Relaxed surfaces of Zr2C2Ta (P3m1)

Miller indices refer to the conventional cell with roughly a = 3.3 Å, c = 7.7 Å. A slab's termination, or an adsorbate's site, needn't be the most stable one. Unless it was free, the lattice is the bulk crystal's, which may come from another functional.

A (0001) slab (4 C, 2 Ta and 4 Zr atoms), relaxed in RPBE with the first 5 atoms held:
10
Lattice="3.2925 0 0 -1.6463 2.8514 0 0 0 28.0723" pbc="T T F"
Ta 0 1.901 6.271
C 1.646 0.95 7.274
Zr 0 0 8.804
C 0 1.901 10.187
Zr 1.646 0.95 11.417
Ta 0 1.901 14.172
C 1.646 0.95 15.226
Zr 0 0 16.69
C 0 1.901 18.13
Zr 1.646 0.95 19.289
